Relaxed crystal structures

SnS (Pnma), no spin, relaxed in r2SCAN+rVV10:
{"group": "Pnma", "cell": {"a": 11.176, "b": 3.956, "c": 4.445}, "sites": [["Sn", "4c", 0.1186, 0.25, 0.129], ["S", "4c", 0.8501, 0.25, 0.4846]]}

GeS (Pnma), no spin, relaxed in r2SCAN+rVV10:
{"group": "Pnma", "cell": {"a": 10.572, "b": 3.605, "c": 4.424}, "sites": [["Ge", "4c", 0.1244, 0.25, 0.1302], ["S", "4c", 0.8476, 0.25, 0.5098]]}

GeS2 (P-3m1), no spin, relaxed in r2SCAN+rVV10:
{"group": "P-3m1", "cell": {"a": 3.41, "c": 5.904}, "sites": [["Ge", "1a", 0, 0, 0], ["S", "2d", "1/3", "2/3", 0.2339]]}
